Relaxed structures from a DFT study of Mn substituting for Al at the coincidence interface of RuAl(110) with Ti-terminated TiN(111)

They can include metastable forms and reference structures, such as a clean host or a free molecule. Learned potentials proposed many of the starting structures, and made any amorphous part.

A periodic cell (Al77MnN63Ru78Ti84, net moment 2.2 μB), relaxed in r2SCAN with the first 68 atoms held:
303
Lattice="-2.9827 8.4365 0 -17.8964 -4.2182 0 0.049 0.2962 22.4024" pbc="T T T"
N -12.57 -0.913 18.349
N -15.535 -0.338 18.343
N -14.607 4.693 18.337
N -14.542 -3.151 18.364
N -17.485 -2.55 18.403
N -9.612 -1.518 18.416
N -18.515 0.248 18.357
N -7.617 0.705 18.439
N -10.617 1.309 18.4
N -13.598 1.882 18.378
N -16.556 2.457 18.387
N -19.497 3.048 18.406
N -8.658 3.514 18.415
N -11.647 4.104 18.364
N -3.623 5.074 18.389
N -6.622 5.694 18.447
N -4.571 7.875 18.431
N -4.587 0.071 18.464
N -2.596 2.283 18.455
N -5.631 2.909 18.454
N -9.627 6.313 18.472
Ti -12.896 -2.577 19.523
Ti -15.791 -1.997 19.533
Ti -11.995 2.434 19.497
Ti -0.883 2.808 19.515
Ti -14.958 3.036 19.514
Ti -12.997 5.222 19.54
Ti -4.922 6.165 19.546
Ti -7.98 -0.923 19.558
Ti -10.929 -0.317 19.562
Ti -13.887 0.222 19.587
Ti -2.849 0.608 19.623
Ti -16.855 0.752 19.596
Ti -5.904 1.201 19.615
Ti -8.972 1.828 19.593
Ti -3.946 3.429 19.582
Ti -17.883 3.623 19.553
Ti -7.011 4.033 19.61
Ti -10.038 4.619 19.611
Ti -1.94 5.539 19.564
Ti -7.95 6.827 19.589
Ti -2.895 8.449 19.572
Ru -15.34 4.634 21.64
Ru -18.453 4.808 21.649
Ru -12.335 0.42 21.672
Ru -9.36 0.365 21.673
Ru -15.378 0.53 21.69
Ru -18.414 0.641 21.697
Ru -0.652 0.641 21.748
Ru -12.19 4.625 21.726
Ru -3.452 4.836 21.716
Ru -6.486 0.363 21.788
Ru -9.165 4.659 21.817
Ru -6.302 4.822 21.774
Al -10.859 -1.746 21.929
Al -13.932 -1.593 21.899
Al -17.003 -1.483 21.92
Ru -3.638 0.549 21.852
Al -13.752 2.548 21.922
Al -10.732 2.527 21.921
Al -16.845 2.63 21.941
Al -7.798 2.546 21.99
Al -4.996 2.647 22.024
Al -2.088 2.718 21.974
Al -19.919 2.755 21.967
Al -10.791 6.669 22.092
Al -4.99 6.977 22.1
Al -7.888 6.814 22.215
Al -16.953 -3.95 1.534
Ru -15.446 -1.879 1.534
Ru -12.422 -1.934 1.526
Al -16.934 0.247 1.507
Al -13.907 0.188 1.492
Al -10.906 0.159 1.51
Ru -15.397 2.309 1.542
Al -16.915 4.436 1.489
Al -13.889 4.382 1.505
Al -2.03 4.485 1.543
Ru -9.428 -1.959 1.603
Ru -18.442 -1.839 1.587
Al -7.956 0.176 1.605
Al -2.044 0.269 1.625
Ru -12.386 2.273 1.55
Ru -9.413 2.28 1.598
Ru -6.463 2.313 1.643
Ru -18.424 2.363 1.561
Ru -3.507 2.356 1.628
Al -10.884 4.368 1.601
Al -4.966 4.453 1.623
Ru -3.507 6.601 1.639
Al -5.015 0.219 1.68
Al -7.901 4.407 1.668
Ru -9.44 6.495 1.736
Ru -6.46 6.565 1.74
Al -13.921 -1.903 3.645
Ru -18.417 0.227 3.646
Ru -15.42 0.21 3.607
Ru -12.418 0.195 3.614
Ru -18.401 4.441 3.632
Ru -15.41 4.42 3.619
Al -16.918 -1.889 3.679
Al -10.932 -1.911 3.684
Ru -9.44 0.202 3.679
Ru -0.508 0.234 3.694
Al -19.891 2.339 3.723
Al -16.914 2.324 3.66
Al -13.913 2.309 3.658
Al -10.934 2.307 3.689
Al -2.009 2.333 3.741
Ru -12.428 4.41 3.665
Ru -9.441 4.411 3.74
Ru -3.484 4.45 3.709
Ru -6.473 0.212 3.753
Ru -3.491 0.224 3.755
Al -7.951 2.315 3.76
Al -4.966 2.329 3.763
Ru -6.452 4.429 3.758
Al -10.95 6.527 3.782
Al -7.956 6.539 3.839
Al -4.964 6.552 3.811
Al -16.918 0.198 5.705
Al -13.922 0.213 5.678
Al -10.929 0.227 5.733
Al -16.901 4.423 5.734
Ru -18.391 -1.918 5.819
Ru -15.404 -1.91 5.76
Ru -12.423 -1.892 5.765
Ru -9.458 -1.874 5.842
Al -7.964 0.232 5.835
Al -1.982 0.205 5.837
Ru -18.395 2.303 5.804
Ru -15.425 2.316 5.76
Ru -12.433 2.337 5.776
Al -19.872 4.419 5.772
Al -13.927 4.436 5.752
Al -10.961 4.448 5.805
Al -1.99 4.412 5.793
Al -4.974 0.215 5.869
Ru -9.451 2.347 5.853
Ru -6.473 2.332 5.904
Ru -3.487 2.312 5.878
Al -7.965 4.439 5.858
Al -4.964 4.428 5.854
Ru -6.459 6.536 5.912
Ru -3.462 6.526 5.868
Ru -9.462 6.554 5.909
Al -13.88 -1.906 7.835
Ru -15.418 0.182 7.773
Ru -12.433 0.255 7.78
Al -13.975 2.344 7.847
Al -16.852 -1.953 7.89
Al -10.949 -1.872 7.91
Ru -18.374 0.151 7.876
Ru -0.454 0.159 7.927
Ru -9.47 0.284 7.91
Al -16.913 2.295 7.891
Al -10.991 2.386 7.915
Ru -18.37 4.395 7.88
Ru -15.418 4.435 7.868
Ru -12.46 4.474 7.914
Ru -9.494 4.476 7.95
Ru -6.476 0.249 7.981
Ru -3.456 0.193 7.981
Al -19.851 2.267 7.97
Al -4.969 2.314 8.025
Al -1.948 2.267 7.978
Mn -7.99 2.369 7.993
Ru -6.487 4.435 7.971
Ru -3.461 4.391 7.953
Al -4.939 6.516 8.007
Al -10.984 6.607 8.006
Al -7.964 6.555 8.023
Al -13.939 0.232 9.698
Al -16.839 0.068 9.817
Al -11.037 0.38 9.826
Al -19.742 4.33 9.943
Al -1.916 4.293 9.947
Al -16.834 4.397 9.892
Al -14.03 4.499 9.923
Al -1.848 0.098 9.996
Al -4.917 0.206 10.018
Al -7.987 0.376 9.98
Al -4.985 4.425 9.974
Al -11.101 4.526 9.995
Al -8.085 4.496 9.988
Ru -15.207 -1.94 10.063
Ru -12.36 -1.755 10.127
Ru -15.526 2.223 10.141
Ru -12.663 2.387 10.097
Ru -18.198 -2.028 10.167
Ru -9.487 -1.746 10.237
Ru -18.379 2.209 10.199
Ru -9.638 2.429 10.18
Ru -3.418 6.41 10.219
Ru -6.454 6.517 10.222
Ru -9.496 6.635 10.235
Ru -3.384 2.242 10.268
Ru -6.484 2.426 10.261
Ti -12.954 -2.583 12.299
Ti -16.008 -1.989 12.291
Ti -7.926 -1.066 12.345
Ti -13.89 0.229 12.324
Ti -11.802 2.437 12.308
Ti -1.046 2.825 12.343
Ti -14.828 3.023 12.305
Ti -17.895 3.628 12.333
Ti -12.869 5.228 12.322
Ti -4.983 6.304 12.319
Ti -7.952 6.832 12.325
Ti -10.879 -0.457 12.358
Ti -3.065 0.614 12.381
Ti -16.918 0.892 12.368
Ti -5.96 1.193 12.387
Ti -8.845 1.831 12.372
Ti -3.956 3.43 12.363
Ti -6.876 4.015 12.395
Ti -9.844 4.62 12.417
Ti -2.002 5.735 12.35
Ti -3.06 8.466 12.4
N -12.213 0.742 13.443
N -11.239 -2.085 13.475
N -14.27 -1.45 13.451
N -17.268 -0.819 13.484
N -9.244 0.134 13.497
N -1.371 1.169 13.512
N -15.217 1.362 13.467
N -4.314 1.767 13.549
N -18.216 1.982 13.525
N -10.191 2.951 13.549
N -13.181 3.541 13.498
N -2.341 4.008 13.508
N -16.209 4.147 13.46
N -5.282 4.597 13.527
N -19.243 4.774 13.46
N -8.239 5.172 13.533
N -11.221 5.746 13.512
N -6.286 -0.47 13.563
N -7.231 2.361 13.572
N -3.323 6.807 13.558
N -6.304 7.391 13.571
Ti -14.589 -3.134 14.643
Ti -17.565 -2.52 14.687
Ti -9.573 -1.546 14.699
Ti -12.574 -0.931 14.674
Ti -15.574 -0.321 14.668
Ti -18.569 0.301 14.702
Ti -7.615 0.675 14.741
Ti -10.57 1.275 14.692
Ti -13.543 1.863 14.656
Ti -2.644 2.296 14.721
Ti -16.535 2.492 14.677
Ti -19.526 3.115 14.707
Ti -11.566 4.093 14.723
Ti -14.568 4.7 14.673
Ti -3.641 5.133 14.717
Ti -6.617 5.708 14.724
Ti -9.578 6.296 14.73
Ti -4.633 7.931 14.748
Ti -4.642 0.084 14.769
Ti -5.608 2.892 14.758
Ti -8.572 3.498 14.763
N -12.907 -2.606 15.907
N -15.884 -2.004 15.922
N -10.922 -0.391 15.934
N -13.903 0.207 15.909
N -16.881 0.807 15.927
N -11.912 2.414 15.934
N -14.895 3.013 15.915
N -17.874 3.625 15.932
N -12.91 5.235 15.936
N -7.934 -0.99 15.979
N -2.972 0.623 15.992
N -5.95 1.224 16.006
N -8.928 1.82 15.977
N -0.978 2.822 15.955
N -3.965 3.43 15.982
N -6.944 4.042 15.998
N -9.926 4.642 15.979
N -1.971 5.637 15.957
N -4.958 6.248 15.987
N -7.936 6.848 16.004
N -2.965 8.451 15.96
Ti -14.213 -1.466 17.144
Ti -13.266 3.557 17.148
Ti -11.241 -2.057 17.171
Ti -17.206 -0.876 17.168
Ti -6.282 -0.45 17.24
Ti -9.281 0.164 17.214
Ti -12.261 0.759 17.183
Ti -1.291 1.14 17.228
Ti -15.222 1.345 17.19
Ti -18.198 1.922 17.198
Ti -7.271 2.356 17.24
Ti -10.272 2.962 17.19
Ti -2.313 3.941 17.207
Ti -16.231 4.163 17.155
Ti -5.304 4.565 17.237
Ti -19.194 4.759 17.193
Ti -11.268 5.781 17.223
Ti -3.27 6.755 17.214
Ti -6.266 7.377 17.246
Ti -4.268 1.754 17.271
Ti -8.296 5.193 17.258

A periodic cell (Al77MnN63Ru78Ti84, net moment 2.2 μB), relaxed in r2SCAN with the first 68 atoms held:
303
Lattice="-2.9827 8.4365 0 -17.8964 -4.2182 0 0.049 0.2962 22.4024" pbc="T T T"
N -12.57 -0.913 18.349
N -15.535 -0.338 18.343
N -14.607 4.693 18.337
N -14.542 -3.151 18.364
N -17.485 -2.55 18.403
N -9.612 -1.518 18.416
N -18.515 0.248 18.357
N -7.617 0.705 18.439
N -10.617 1.309 18.4
N -13.598 1.882 18.378
N -16.556 2.457 18.387
N -19.497 3.048 18.406
N -8.658 3.514 18.415
N -11.647 4.104 18.364
N -3.623 5.074 18.389
N -6.622 5.694 18.447
N -4.571 7.875 18.431
N -4.587 0.071 18.464
N -2.596 2.283 18.455
N -5.631 2.909 18.454
N -9.627 6.313 18.472
Ti -12.896 -2.577 19.523
Ti -15.791 -1.997 19.533
Ti -11.995 2.434 19.497
Ti -0.883 2.808 19.515
Ti -14.958 3.036 19.514
Ti -12.997 5.222 19.54
Ti -4.922 6.165 19.546
Ti -7.98 -0.923 19.558
Ti -10.929 -0.317 19.562
Ti -13.887 0.222 19.587
Ti -2.849 0.608 19.623
Ti -16.855 0.752 19.596
Ti -5.904 1.201 19.615
Ti -8.972 1.828 19.593
Ti -3.946 3.429 19.582
Ti -17.883 3.623 19.553
Ti -7.011 4.033 19.61
Ti -10.038 4.619 19.611
Ti -1.94 5.539 19.564
Ti -7.95 6.827 19.589
Ti -2.895 8.449 19.572
Ru -15.34 4.634 21.64
Ru -18.453 4.808 21.649
Ru -12.335 0.42 21.672
Ru -9.36 0.365 21.673
Ru -15.378 0.53 21.69
Ru -18.414 0.641 21.697
Ru -0.652 0.641 21.748
Ru -12.19 4.625 21.726
Ru -3.452 4.836 21.716
Ru -6.486 0.363 21.788
Ru -9.165 4.659 21.817
Ru -6.302 4.822 21.774
Al -10.859 -1.746 21.929
Al -13.932 -1.593 21.899
Al -17.003 -1.483 21.92
Ru -3.638 0.549 21.852
Al -13.752 2.548 21.922
Al -10.732 2.527 21.921
Al -16.845 2.63 21.941
Al -7.798 2.546 21.99
Al -4.996 2.647 22.024
Al -2.088 2.718 21.974
Al -19.919 2.755 21.967
Al -10.791 6.669 22.092
Al -4.99 6.977 22.1
Al -7.888 6.814 22.215
Al -16.953 -3.953 1.535
Ru -15.447 -1.879 1.534
Ru -12.424 -1.936 1.526
Al -16.935 0.246 1.506
Al -13.909 0.187 1.492
Al -10.907 0.156 1.509
Ru -15.398 2.308 1.542
Al -16.918 4.435 1.488
Al -13.888 4.38 1.504
Al -2.031 4.482 1.544
Ru -9.429 -1.963 1.602
Ru -18.441 -1.841 1.582
Al -7.957 0.176 1.602
Al -2.045 0.267 1.626
Ru -12.385 2.271 1.556
Ru -9.417 2.279 1.595
Ru -6.462 2.312 1.643
Ru -18.426 2.362 1.56
Ru -3.511 2.354 1.631
Al -10.885 4.367 1.6
Al -4.967 4.453 1.627
Ru -3.508 6.598 1.639
Al -5.016 0.219 1.682
Al -7.902 4.406 1.665
Ru -9.441 6.496 1.735
Ru -6.46 6.566 1.741
Al -13.924 -1.905 3.645
Ru -18.418 0.226 3.645
Ru -15.423 0.208 3.607
Ru -12.419 0.194 3.614
Ru -18.404 4.438 3.633
Ru -15.413 4.418 3.618
Al -16.922 -1.892 3.678
Al -10.936 -1.916 3.683
Ru -9.443 0.191 3.673
Ru -0.509 0.228 3.695
Al -19.895 2.334 3.724
Al -16.917 2.323 3.66
Al -13.916 2.306 3.658
Al -10.923 2.306 3.705
Al -7.964 2.313 3.746
Al -1.998 2.332 3.726
Ru -12.429 4.405 3.665
Ru -9.441 4.416 3.734
Ru -3.486 4.439 3.716
Ru -6.477 0.21 3.752
Ru -3.491 0.229 3.76
Al -4.979 2.326 3.777
Ru -6.457 4.427 3.759
Al -10.953 6.525 3.78
Al -7.955 6.539 3.839
Al -4.966 6.549 3.811
Al -16.923 0.193 5.706
Al -13.929 0.208 5.676
Al -10.928 0.225 5.733
Al -16.905 4.42 5.733
Al -13.932 4.432 5.75
Ru -18.4 -1.922 5.818
Ru -15.41 -1.914 5.759
Ru -12.425 -1.894 5.765
Ru -9.461 -1.885 5.836
Al -7.968 0.224 5.828
Al -1.98 0.197 5.837
Ru -18.397 2.301 5.803
Ru -15.43 2.313 5.76
Ru -12.443 2.332 5.777
Ru -9.448 2.342 5.844
Al -19.877 4.415 5.775
Al -10.958 4.44 5.808
Al -1.989 4.41 5.792
Al -4.98 0.219 5.873
Ru -6.468 2.329 5.903
Ru -3.485 2.306 5.89
Al -7.971 4.443 5.855
Al -4.967 4.419 5.858
Ru -6.462 6.538 5.918
Ru -3.465 6.516 5.873
Ru -9.466 6.557 5.902
Al -13.885 -1.908 7.834
Ru -15.427 0.179 7.774
Ru -12.442 0.251 7.776
Al -13.983 2.338 7.848
Al -16.86 -1.959 7.889
Al -10.943 -1.866 7.908
Ru -18.381 0.148 7.878
Ru -0.463 0.149 7.929
Ru -9.467 0.271 7.908
Al -16.918 2.293 7.891
Al -10.997 2.38 7.909
Ru -18.373 4.394 7.881
Ru -15.422 4.434 7.866
Ru -12.47 4.464 7.912
Ru -3.46 0.192 7.977
Ru -6.478 0.254 7.985
Al -19.845 2.273 7.97
Mn -4.967 2.314 8.012
Al -1.954 2.259 7.982
Al -7.992 2.37 8.008
Ru -6.485 4.439 7.967
Ru -3.46 4.378 7.953
Ru -9.496 4.477 7.958
Al -4.94 6.492 8.01
Al -10.986 6.579 8.001
Al -7.988 6.57 8.024
Al -13.946 0.226 9.698
Al -16.846 0.062 9.818
Al -11.041 0.373 9.817
Al -19.748 4.326 9.941
Al -16.836 4.395 9.891
Al -14.034 4.494 9.922
Al -1.85 0.088 9.999
Al -4.922 0.213 10.014
Al -7.999 0.353 9.985
Al -1.915 4.29 9.951
Al -4.995 4.402 9.969
Al -11.105 4.513 9.992
Al -8.085 4.498 9.994
Ru -15.212 -1.945 10.063
Ru -12.363 -1.758 10.125
Ru -15.532 2.218 10.142
Ru -12.669 2.38 10.096
Ru -18.205 -2.035 10.169
Ru -9.491 -1.759 10.239
Ru -18.382 2.208 10.2
Ru -9.646 2.417 10.187
Ru -3.422 6.397 10.215
Ru -6.46 6.514 10.218
Ru -9.503 6.627 10.239
Ru -3.383 2.241 10.256
Ru -6.505 2.405 10.262
Ti -12.953 -2.582 12.299
Ti -16.006 -1.989 12.292
Ti -13.888 0.23 12.324
Ti -11.8 2.437 12.303
Ti -1.044 2.825 12.345
Ti -14.826 3.023 12.304
Ti -17.894 3.629 12.333
Ti -12.867 5.228 12.32
Ti -2 5.736 12.349
Ti -4.982 6.304 12.314
Ti -7.949 6.834 12.323
Ti -7.925 -1.064 12.352
Ti -10.876 -0.456 12.355
Ti -3.063 0.616 12.381
Ti -16.916 0.893 12.368
Ti -5.958 1.197 12.389
Ti -8.841 1.833 12.376
Ti -3.95 3.431 12.361
Ti -6.878 4.019 12.402
Ti -9.843 4.622 12.416
Ti -3.059 8.465 12.401
N -12.211 0.742 13.441
N -11.238 -2.085 13.475
N -14.269 -1.45 13.451
N -17.266 -0.818 13.485
N -9.242 0.136 13.497
N -1.369 1.169 13.513
N -15.215 1.362 13.468
N -4.311 1.77 13.55
N -18.215 1.982 13.526
N -10.19 2.952 13.549
N -13.18 3.541 13.497
N -2.339 4.009 13.509
N -16.208 4.147 13.46
N -5.28 4.599 13.524
N -19.242 4.774 13.461
N -8.238 5.174 13.535
N -11.22 5.747 13.513
N -6.284 -0.469 13.563
N -7.229 2.363 13.575
N -3.323 6.807 13.557
N -6.303 7.393 13.57
Ti -14.588 -3.134 14.643
Ti -17.564 -2.521 14.687
Ti -9.574 -1.544 14.7
Ti -12.573 -0.93 14.673
Ti -15.572 -0.321 14.668
Ti -18.568 0.302 14.701
Ti -7.613 0.677 14.742
Ti -10.569 1.275 14.69
Ti -13.541 1.863 14.656
Ti -2.643 2.297 14.721
Ti -16.534 2.492 14.677
Ti -19.525 3.115 14.708
Ti -11.565 4.094 14.723
Ti -14.567 4.701 14.672
Ti -3.641 5.133 14.715
Ti -6.616 5.711 14.724
Ti -9.576 6.297 14.731
Ti -4.633 7.931 14.747
Ti -4.642 0.085 14.769
Ti -5.606 2.893 14.758
Ti -8.571 3.498 14.765
N -12.906 -2.605 15.907
N -15.884 -2.004 15.922
N -10.921 -0.391 15.934
N -13.902 0.207 15.909
N -16.88 0.807 15.927
N -11.912 2.414 15.933
N -14.894 3.014 15.915
N -17.874 3.625 15.932
N -12.909 5.235 15.935
N -7.933 -0.99 15.979
N -2.972 0.623 15.992
N -5.949 1.225 16.006
N -8.928 1.82 15.977
N -0.977 2.823 15.955
N -3.964 3.431 15.982
N -6.943 4.043 15.998
N -9.925 4.642 15.98
N -1.971 5.637 15.957
N -4.957 6.249 15.987
N -7.935 6.849 16.004
N -2.964 8.451 15.96
Ti -14.213 -1.465 17.144
Ti -13.266 3.557 17.148
Ti -11.24 -2.057 17.171
Ti -17.206 -0.876 17.168
Ti -6.282 -0.45 17.24
Ti -9.281 0.164 17.213
Ti -12.26 0.759 17.183
Ti -1.291 1.14 17.228
Ti -15.222 1.345 17.189
Ti -18.197 1.922 17.198
Ti -7.27 2.356 17.241
Ti -10.272 2.962 17.189
Ti -2.313 3.941 17.207
Ti -16.231 4.163 17.155
Ti -5.304 4.565 17.237
Ti -19.194 4.759 17.194
Ti -11.268 5.781 17.223
Ti -3.27 6.755 17.213
Ti -6.265 7.377 17.246
Ti -4.268 1.754 17.271
Ti -8.296 5.193 17.258

A periodic cell (Al77MnN63Ru78Ti84, net moment 2.4 μB), relaxed in r2SCAN with the first 68 atoms held:
303
Lattice="-2.9827 8.4365 0 -17.8964 -4.2182 0 0.049 0.2962 22.4024" pbc="T T T"
N -12.57 -0.913 18.349
N -15.535 -0.338 18.343
N -14.607 4.693 18.337
N -14.542 -3.151 18.364
N -17.485 -2.55 18.403
N -9.612 -1.518 18.416
N -18.515 0.248 18.357
N -7.617 0.705 18.439
N -10.617 1.309 18.4
N -13.598 1.882 18.378
N -16.556 2.457 18.387
N -19.497 3.048 18.406
N -8.658 3.514 18.415
N -11.647 4.104 18.364
N -3.623 5.074 18.389
N -6.622 5.694 18.447
N -4.571 7.875 18.431
N -4.587 0.071 18.464
N -2.596 2.283 18.455
N -5.631 2.909 18.454
N -9.627 6.313 18.472
Ti -12.896 -2.577 19.523
Ti -15.791 -1.997 19.533
Ti -11.995 2.434 19.497
Ti -0.883 2.808 19.515
Ti -14.958 3.036 19.514
Ti -12.997 5.222 19.54
Ti -4.922 6.165 19.546
Ti -7.98 -0.923 19.558
Ti -10.929 -0.317 19.562
Ti -13.887 0.222 19.587
Ti -2.849 0.608 19.623
Ti -16.855 0.752 19.596
Ti -5.904 1.201 19.615
Ti -8.972 1.828 19.593
Ti -3.946 3.429 19.582
Ti -17.883 3.623 19.553
Ti -7.011 4.033 19.61
Ti -10.038 4.619 19.611
Ti -1.94 5.539 19.564
Ti -7.95 6.827 19.589
Ti -2.895 8.449 19.572
Ru -15.34 4.634 21.64
Ru -18.453 4.808 21.649
Ru -12.335 0.42 21.672
Ru -9.36 0.365 21.673
Ru -15.378 0.53 21.69
Ru -18.414 0.641 21.697
Ru -0.652 0.641 21.748
Ru -12.19 4.625 21.726
Ru -3.452 4.836 21.716
Ru -6.486 0.363 21.788
Ru -9.165 4.659 21.817
Ru -6.302 4.822 21.774
Al -10.859 -1.746 21.929
Al -13.932 -1.593 21.899
Al -17.003 -1.483 21.92
Ru -3.638 0.549 21.852
Al -13.752 2.548 21.922
Al -10.732 2.527 21.921
Al -16.845 2.63 21.941
Al -7.798 2.546 21.99
Al -4.996 2.647 22.024
Al -2.088 2.718 21.974
Al -19.919 2.755 21.967
Al -10.791 6.669 22.092
Al -4.99 6.977 22.1
Al -7.888 6.814 22.215
Al -16.952 -3.95 1.534
Ru -15.445 -1.878 1.534
Ru -12.423 -1.932 1.527
Al -16.933 0.248 1.507
Al -13.907 0.19 1.492
Al -10.906 0.159 1.513
Ru -15.399 2.311 1.536
Al -16.917 4.438 1.488
Al -13.888 4.383 1.507
Al -2.03 4.486 1.543
Ru -9.428 -1.96 1.604
Ru -18.442 -1.838 1.587
Al -7.955 0.176 1.604
Al -2.044 0.271 1.623
Ru -12.383 2.274 1.553
Ru -9.414 2.281 1.597
Ru -6.459 2.314 1.641
Ru -18.425 2.364 1.56
Ru -3.509 2.358 1.633
Al -10.884 4.368 1.603
Al -4.965 4.456 1.622
Ru -3.507 6.603 1.639
Al -5.015 0.22 1.678
Al -7.901 4.407 1.663
Ru -9.44 6.493 1.736
Ru -6.459 6.569 1.74
Al -13.919 -1.899 3.646
Ru -18.417 0.228 3.645
Ru -15.421 0.21 3.606
Ru -12.418 0.205 3.62
Al -13.925 2.309 3.643
Ru -18.4 4.442 3.633
Ru -15.412 4.424 3.619
Al -16.917 -1.888 3.679
Al -10.932 -1.91 3.685
Ru -9.438 0.202 3.681
Ru -6.473 0.206 3.747
Ru -0.507 0.235 3.693
Al -19.89 2.34 3.723
Al -16.912 2.326 3.659
Al -10.921 2.308 3.702
Al -7.941 2.316 3.747
Al -2.007 2.335 3.741
Ru -12.429 4.403 3.671
Ru -9.437 4.411 3.739
Ru -3.484 4.45 3.71
Ru -3.491 0.228 3.754
Al -4.978 2.33 3.779
Ru -6.452 4.438 3.751
Al -10.954 6.526 3.781
Al -7.956 6.541 3.838
Al -4.961 6.556 3.809
Al -16.915 0.204 5.705
Al -13.925 0.216 5.676
Al -10.927 0.233 5.738
Al -16.9 4.426 5.736
Al -13.935 4.443 5.746
Ru -18.388 -1.915 5.819
Ru -15.405 -1.908 5.758
Ru -12.424 -1.882 5.771
Ru -9.456 -1.879 5.849
Al -7.96 0.229 5.828
Al -1.978 0.208 5.835
Ru -18.393 2.307 5.803
Ru -15.419 2.32 5.758
Ru -12.436 2.343 5.785
Al -19.871 4.421 5.772
Al -10.956 4.445 5.808
Al -1.987 4.416 5.792
Al -4.977 0.222 5.87
Ru -9.459 2.349 5.86
Ru -6.476 2.335 5.89
Ru -3.479 2.315 5.879
Al -7.963 4.448 5.853
Al -4.967 4.429 5.852
Ru -6.458 6.546 5.905
Ru -3.463 6.528 5.868
Ru -9.461 6.554 5.902
Al -13.888 -1.913 7.837
Ru -15.414 0.183 7.774
Ru -12.438 0.267 7.779
Al -13.974 2.346 7.849
Al -16.851 -1.953 7.89
Al -10.949 -1.843 7.914
Ru -18.368 0.154 7.875
Ru -0.453 0.159 7.927
Ru -9.467 0.281 7.905
Al -16.909 2.301 7.888
Mn -10.998 2.385 7.904
Ru -18.369 4.395 7.881
Ru -15.41 4.445 7.869
Ru -12.467 4.467 7.902
Ru -3.45 0.202 7.98
Ru -6.479 0.253 7.987
Al -19.849 2.268 7.97
Al -4.967 2.321 8.022
Al -1.943 2.272 7.978
Al -7.994 2.375 8.009
Ru -3.457 4.393 7.951
Ru -9.503 4.473 7.954
Ru -6.487 4.45 7.968
Al -4.947 6.511 8.005
Al -10.966 6.589 8.006
Al -7.965 6.579 8.02
Al -13.941 0.237 9.702
Al -16.835 0.075 9.815
Al -11.028 0.408 9.823
Al -19.743 4.332 9.943
Al -1.911 4.297 9.946
Al -16.832 4.403 9.89
Al -14.032 4.511 9.927
Al -1.844 0.101 9.997
Al -4.917 0.212 10.015
Al -7.99 0.366 9.988
Al -4.989 4.424 9.97
Al -11.107 4.522 9.987
Al -8.075 4.515 9.986
Ru -15.206 -1.937 10.066
Ru -12.356 -1.739 10.129
Ru -15.522 2.23 10.139
Ru -12.664 2.4 10.09
Ru -18.194 -2.023 10.166
Ru -9.486 -1.743 10.236
Ru -18.376 2.213 10.198
Ru -9.619 2.451 10.183
Ru -3.418 6.409 10.218
Ru -6.454 6.525 10.224
Ru -9.496 6.635 10.238
Ru -3.378 2.246 10.266
Ru -6.49 2.42 10.275
Ti -12.955 -2.583 12.298
Ti -16.008 -1.99 12.293
Ti -7.928 -1.068 12.349
Ti -13.891 0.229 12.325
Ti -11.801 2.433 12.305
Ti -1.047 2.823 12.342
Ti -14.828 3.024 12.307
Ti -17.895 3.628 12.331
Ti -12.868 5.226 12.321
Ti -2.002 5.735 12.349
Ti -4.983 6.303 12.319
Ti -7.952 6.832 12.326
Ti -10.878 -0.462 12.356
Ti -3.064 0.614 12.382
Ti -16.919 0.89 12.367
Ti -5.96 1.192 12.39
Ti -8.842 1.823 12.381
Ti -3.955 3.429 12.36
Ti -6.882 4.015 12.397
Ti -9.842 4.617 12.412
Ti -3.059 8.465 12.401
N -12.213 0.74 13.442
N -11.24 -2.087 13.476
N -14.27 -1.451 13.451
N -17.268 -0.819 13.484
N -9.245 0.13 13.499
N -1.371 1.168 13.512
N -15.218 1.361 13.467
N -4.314 1.768 13.549
N -18.216 1.981 13.525
N -10.191 2.949 13.546
N -13.18 3.539 13.497
N -2.341 4.007 13.507
N -16.209 4.147 13.46
N -5.283 4.596 13.525
N -19.244 4.773 13.461
N -8.24 5.17 13.534
N -11.22 5.743 13.512
N -6.286 -0.472 13.564
N -7.231 2.36 13.575
N -3.324 6.806 13.558
N -6.303 7.391 13.572
Ti -14.589 -3.135 14.642
Ti -17.565 -2.521 14.687
Ti -9.574 -1.547 14.699
Ti -12.575 -0.932 14.673
Ti -15.574 -0.322 14.668
Ti -18.57 0.3 14.701
Ti -7.616 0.673 14.742
Ti -10.572 1.273 14.691
Ti -13.543 1.861 14.656
Ti -2.645 2.296 14.721
Ti -16.535 2.491 14.677
Ti -19.526 3.114 14.707
Ti -11.566 4.091 14.723
Ti -14.568 4.699 14.673
Ti -3.642 5.133 14.716
Ti -6.617 5.709 14.724
Ti -9.578 6.293 14.729
Ti -4.633 7.93 14.748
Ti -4.643 0.083 14.77
Ti -5.608 2.892 14.758
Ti -8.574 3.496 14.764
N -12.907 -2.606 15.908
N -15.884 -2.004 15.922
N -10.922 -0.392 15.934
N -13.903 0.206 15.909
N -16.881 0.807 15.927
N -11.913 2.413 15.933
N -14.895 3.012 15.915
N -17.875 3.625 15.931
N -12.91 5.234 15.936
N -7.934 -0.992 15.979
N -2.972 0.623 15.993
N -5.95 1.224 16.006
N -8.929 1.819 15.978
N -0.978 2.822 15.955
N -3.965 3.43 15.982
N -6.944 4.041 15.998
N -9.926 4.64 15.98
N -1.972 5.637 15.957
N -4.958 6.248 15.987
N -7.936 6.848 16.004
N -2.965 8.451 15.96
Ti -14.214 -1.466 17.144
Ti -13.266 3.556 17.149
Ti -11.241 -2.058 17.171
Ti -17.206 -0.876 17.168
Ti -6.282 -0.451 17.24
Ti -9.281 0.164 17.214
Ti -12.261 0.759 17.183
Ti -1.291 1.14 17.228
Ti -15.222 1.345 17.19
Ti -18.198 1.922 17.198
Ti -7.271 2.355 17.24
Ti -10.272 2.962 17.19
Ti -2.313 3.941 17.207
Ti -16.231 4.162 17.155
Ti -5.304 4.564 17.237
Ti -19.194 4.759 17.193
Ti -11.268 5.78 17.223
Ti -3.27 6.755 17.213
Ti -6.265 7.377 17.246
Ti -4.268 1.753 17.271
Ti -8.296 5.192 17.258
